Relaxed structures: Zn0.375Cd0.625Se/Zn0.25Cd0.4375Mg0.3125S0.6875Se0.125Te0.1875 on InP(001)

Each layer is strained to the substrate's lattice, and an alloy is one quasirandom cell.

Bulk Zn0.25Cd0.4375Mg0.3125S0.6875Se0.125Te0.1875, strained in its (001) plane (7 Cd, 5 Mg, 11 S, 2 Se, 3 Te and 4 Zn atoms), relaxed in r2SCAN+rVV10:
32
Lattice="8.3226 0 0 0 8.3226 0 0 0 11.5069" pbc="T T T"
Zn 8.229 8.208 0.696
Cd 8.276 4.262 0.766
Mg 4.275 8.099 0.805
Cd 4.21 4.302 0.916
Se 1.994 8.287 2.035
S 6.345 8.25 2.131
S 2.031 4.173 2.267
S 6.299 4.219 2.356
Mg 6.415 2.025 3.448
Mg 1.908 2.066 3.549
Mg 6.251 6.293 3.626
Cd 2.062 6.268 3.736
S 8.269 1.974 5.044
S 8.215 6.326 5.039
Te 4.217 2.075 5.067
S 4.257 6.282 5.059
Zn 8.137 8.277 6.316
Cd 8.286 4.18 6.42
Zn 4.36 8.174 6.427
Mg 4.213 4.386 6.618
Te 2.048 8.253 7.692
S 2.083 4.269 7.842
S 6.283 8.141 7.796
S 6.261 4.346 7.972
Cd 6.31 2.038 9.086
Cd 1.955 2.191 9.254
Zn 6.278 6.272 9.342
Cd 2.063 6.191 9.529
S 4.332 6.243 10.745
Te 4.188 2.053 10.844
S 8.16 6.333 10.791
Se 8.243 1.995 10.897

A superlattice of the two layers (25 Cd, 9 Mg, 17 S, 27 Se, 4 Te and 14 Zn atoms), relaxed in r2SCAN:
96
Lattice="8.3226 0 0 0 8.3226 0 0 0 35.3017" pbc="T T T"
Zn 0.005 0.074 0.719
Cd 8.312 4.07 0.727
Cd 4.182 4.204 0.839
Cd 4.164 8.256 0.897
Se 1.925 0.111 2.273
Se 6.404 0.124 2.276
Se 2.053 4.054 2.381
Se 6.28 4.055 2.412
Zn 2.045 2.047 3.8
Zn 6.283 2.045 3.812
Cd 2 6.279 3.785
Cd 6.325 6.295 3.79
Se 4.161 1.957 5.114
Se 0.006 2.073 5.25
Se 4.161 6.349 5.278
Se 0.003 6.225 5.471
Zn 0.002 0.038 6.682
Zn 4.159 0.031 6.66
Zn 0.004 4.093 6.709
Cd 4.162 4.109 6.672
Se 2.085 0.016 8.015
Se 6.237 0.016 8.014
Se 1.971 4.155 8.155
Se 6.355 4.155 8.152
Cd 2.029 2.034 9.699
Cd 6.288 2.036 9.699
Cd 2.031 6.298 9.704
Cd 6.288 6.297 9.704
Se 4.158 2.091 11.221
Se 4.158 6.231 11.272
Se 8.32 1.956 11.368
Se 8.322 6.375 11.416
Cd 4.156 0.028 12.837
Cd 0.007 4.143 12.839
Zn 8.313 0.033 12.886
Cd 4.145 4.13 12.874
Se 1.979 0.112 14.336
Se 6.331 0.1 14.339
Se 2.063 4.059 14.49
Se 6.249 4.055 14.456
Zn 2.045 2.035 15.881
Zn 6.27 2.048 15.852
Cd 2.068 6.299 15.878
Cd 6.237 6.27 15.868
Se 4.169 2.01 17.186
Se 8.304 1.978 17.279
Se 4.157 6.273 17.465
Se 8.31 6.341 17.472
Zn 8.244 0.036 18.824
Mg 4.228 0.068 18.85
Cd 0.02 4.118 18.851
Cd 4.143 4.051 18.888
S 6.309 0.023 20.18
Se 2.003 0.099 20.16
S 6.262 4.156 20.324
S 2.059 4.1 20.378
Mg 6.42 2.062 21.556
Mg 6.243 6.274 21.575
Cd 2.094 6.286 21.724
Mg 1.909 2.09 21.753
S 8.21 6.328 23.018
S 4.28 6.269 23.079
S 8.246 1.988 23.17
Te 4.242 2.078 23.189
Zn 8.129 8.239 24.373
Cd 8.272 4.23 24.491
Zn 4.365 8.14 24.482
Mg 4.193 4.402 24.683
Te 2.05 8.232 25.75
S 2.075 4.266 25.915
S 6.28 8.127 25.859
S 6.238 4.35 26.035
Cd 6.292 2.034 27.147
Cd 1.971 2.173 27.323
Zn 6.27 6.271 27.401
Cd 2.088 6.187 27.609
S 4.347 6.256 28.835
S 8.158 6.328 28.827
Te 4.195 2.063 28.947
Se 8.237 1.982 28.951
Cd 8.251 4.266 30.306
Zn 8.218 8.182 30.252
Mg 4.288 8.1 30.416
Cd 4.253 4.324 30.532
Se 1.977 8.238 31.585
S 6.371 8.208 31.733
S 2.013 4.215 31.789
S 6.346 4.248 31.985
Mg 6.459 2.009 32.994
Mg 1.864 2.08 32.969
Cd 2.023 6.253 33.34
Mg 6.325 6.303 33.322
Te 4.153 2.044 34.421
S 0.009 1.95 34.567
S 4.234 6.249 34.632
S 8.272 6.359 34.82
